Relaxed point defects in Zn3WN4 (Pmn21)

Each is one defect in a periodic cell, named by the atoms that it adds and removes. Nearby atoms may have rearranged, and its site needn't be the most stable one. Unless it was free, the lattice is the bulk crystal's, which may come from another functional.

One Zn vacancy (N32W8Zn23, charge -2), loosely relaxed in r2SCAN:
63
Lattice="6.5143 5.6347 -5.308 6.5143 -5.6347 -5.308 -6.5143 5.6347 -5.308" pbc="T T T"
N 6.517 4.824 -13.898
Zn 4.892 3.748 -13.266
Zn 8.142 3.748 -13.265
N 6.517 0.973 -11.372
N 3.262 0.798 -11.256
N 9.771 0.799 -11.254
N 1.895 3.709 -11.285
N 3.259 6.455 -11.268
N 4.852 3.812 -11.242
N 8.18 3.813 -11.242
N 1.72 9.42 -11.226
Zn 1.637 1.883 -10.614
Zn 4.874 1.89 -10.647
Zn 8.158 1.891 -10.646
W 3.277 4.672 -10.626
Zn 6.516 4.702 -10.602
Zn 1.627 7.457 -10.611
N 3.258 -0.959 -8.757
N 9.776 -0.96 -8.758
N 3.262 4.649 -8.74
N 6.517 -0.828 -8.568
N -1.537 1.833 -8.588
N 1.542 1.833 -8.589
N 4.955 1.854 -8.625
N 8.077 1.854 -8.625
N 6.517 4.824 -8.563
N -1.557 7.466 -8.582
N 1.563 7.467 -8.583
N 0.002 4.837 -8.432
Zn 3.273 0.949 -7.973
Zn 9.76 0.948 -7.975
W 0.003 0.954 -7.966
W 6.515 0.984 -7.992
Zn -1.608 3.771 -7.998
Zn 1.612 3.772 -7.999
Zn 3.263 6.563 -7.987
Zn 4.923 -1.853 -7.929
Zn 8.112 -1.854 -7.928
Zn 4.888 3.749 -7.949
Zn 8.146 3.749 -7.948
W 0.004 6.577 -7.947
N 6.517 1.126 -6.194
N 6.517 -4.677 -6.089
N 0.001 0.974 -6.1
N 4.624 -1.927 -5.978
N 3.26 0.822 -5.959
N -1.712 3.785 -5.929
N 1.717 3.786 -5.929
N 4.8 3.785 -5.919
Zn 4.885 -3.751 -5.306
W 3.243 -0.961 -5.319
Zn 4.894 1.824 -5.303
Zn -1.652 1.869 -5.315
Zn 1.653 1.869 -5.316
W -3.25 4.674 -5.313
Zn 0.003 4.705 -5.297
W 3.256 4.675 -5.314
Zn 6.517 4.676 -5.316
N 3.257 -0.985 -3.432
N -1.532 1.839 -3.28
N 1.537 1.84 -3.282
Zn 3.256 0.929 -2.681
W 0.003 0.958 -2.65

One interstitial Zn atom (N32W8Zn25, charge +2), loosely relaxed in r2SCAN:
65
Lattice="6.5143 5.6347 -5.308 6.5143 -5.6347 -5.308 -6.5143 5.6347 -5.308" pbc="T T T"
N 6.499 4.796 -13.921
Zn 8.085 3.7 -13.258
Zn 4.864 3.78 -13.266
N 6.508 0.91 -11.371
N 1.664 9.337 -11.294
N 3.226 0.745 -11.162
N 9.74 0.781 -11.248
N 1.686 3.78 -11.242
N 4.777 3.782 -11.238
N 8.22 3.776 -11.244
N 3.231 6.409 -11.248
Zn 1.556 1.872 -10.692
Zn 4.884 1.872 -10.685
Zn 6.51 4.665 -10.668
Zn 8.134 1.858 -10.613
W 3.229 4.656 -10.621
Zn 1.615 7.441 -10.61
N 3.227 -1.192 -8.837
N 9.741 -0.965 -8.764
Zn 3.203 0.743 -8.754
N 3.228 4.644 -8.741
N 6.46 -0.83 -8.6
N -1.553 1.788 -8.593
N 7.996 1.787 -8.591
N 1.553 1.851 -8.582
N -0.088 4.826 -8.618
N 6.574 4.833 -8.637
N 1.5 7.426 -8.581
N 4.87 1.855 -8.549
N -1.579 7.476 -8.49
Zn 1.491 3.838 -8.054
Zn 4.986 3.881 -8.092
Zn 8.104 -1.848 -7.959
W -0.01 0.921 -7.981
W 6.455 0.926 -7.968
Zn 9.741 0.937 -7.968
Zn -1.654 3.707 -8.003
Zn 8.128 3.703 -8.005
Zn 3.228 6.566 -7.97
Zn 4.881 -1.937 -7.946
W -0.032 6.564 -7.93
Zn 3.311 2.389 -7.012
N 6.46 -4.738 -6.079
N -0.037 0.924 -6.125
N 6.499 0.911 -6.114
N -1.714 3.711 -5.983
N 1.719 3.716 -5.968
N 4.735 3.705 -5.974
N 4.759 -1.865 -5.931
N 3.229 0.845 -5.817
W -3.284 4.539 -5.397
Zn 4.838 -3.789 -5.309
W 3.233 -0.954 -5.31
Zn 6.472 -0.986 -5.339
Zn -1.665 1.813 -5.308
Zn -0.041 4.641 -5.323
Zn 6.5 4.628 -5.337
W 3.227 4.673 -5.305
Zn 1.487 1.805 -5.182
Zn 4.992 1.787 -5.147
N 3.235 -0.994 -3.44
N -1.558 1.788 -3.28
N 1.522 1.854 -3.2
W -0.017 0.935 -2.637
Zn 3.222 0.903 -2.639

Zn in place of one N atom (N31W8Zn25, charge +3), loosely relaxed in r2SCAN:
64
Lattice="6.5143 5.6347 -5.308 6.5143 -5.6347 -5.308 -6.5143 5.6347 -5.308" pbc="T T T"
N 6.563 4.901 -13.893
Zn 4.912 3.809 -13.271
Zn 8.132 3.74 -13.232
Zn 3.252 6.612 -13.25
N 6.495 0.954 -11.405
N 1.69 3.782 -11.28
N 3.26 0.795 -11.237
N 9.743 0.793 -11.248
Zn 1.607 1.828 -11.242
N 4.781 3.803 -11.25
N 8.217 3.771 -11.22
N 3.241 6.436 -11.211
N 1.692 9.415 -11.227
W 3.237 4.661 -10.657
Zn 4.876 1.871 -10.632
Zn 8.123 1.853 -10.595
Zn 6.514 4.666 -10.644
Zn 1.607 7.496 -10.614
Zn 2.358 2.449 -8.905
N 3.253 -1.054 -8.751
N 3.151 4.429 -8.763
N 9.803 -0.911 -8.71
N -1.471 1.818 -8.581
N 4.897 1.821 -8.583
N 8.043 1.817 -8.569
N 6.477 4.77 -8.627
N -0.095 4.88 -8.606
N -1.587 7.54 -8.573
N 1.508 7.474 -8.584
N 6.47 -0.815 -8.544
Zn 8.127 -1.845 -8.062
W 0.071 1 -7.995
W 6.495 0.955 -7.956
W -0.062 6.65 -7.96
Zn 4.902 -1.963 -7.94
Zn -1.642 3.748 -7.931
Zn 4.902 3.749 -7.912
Zn 8.099 3.735 -7.949
Zn 3.214 6.634 -7.945
Zn 3.538 0.601 -7.764
Zn 1.463 4.293 -7.631
N -0.003 0.954 -6.171
N 6.489 0.951 -6.101
N 4.783 -1.88 -5.913
N -1.74 3.77 -5.926
N 4.779 3.788 -5.906
N 3.248 0.78 -5.843
N 1.67 3.799 -5.787
Zn 4.852 -3.791 -5.311
W 3.245 -1.012 -5.26
Zn 6.484 -0.953 -5.326
Zn -1.65 1.859 -5.333
Zn 1.647 1.859 -5.299
Zn 4.877 1.88 -5.285
W -3.28 4.649 -5.312
W 3.264 4.691 -5.26
Zn 6.499 4.67 -5.318
Zn -0.09 4.71 -5.241
N 3.235 -1.021 -3.403
N -1.599 1.777 -3.318
N 1.514 1.816 -3.249
W -0.058 0.894 -2.716
Zn 3.276 0.9 -2.722
N -0.093 0.894 -0.847
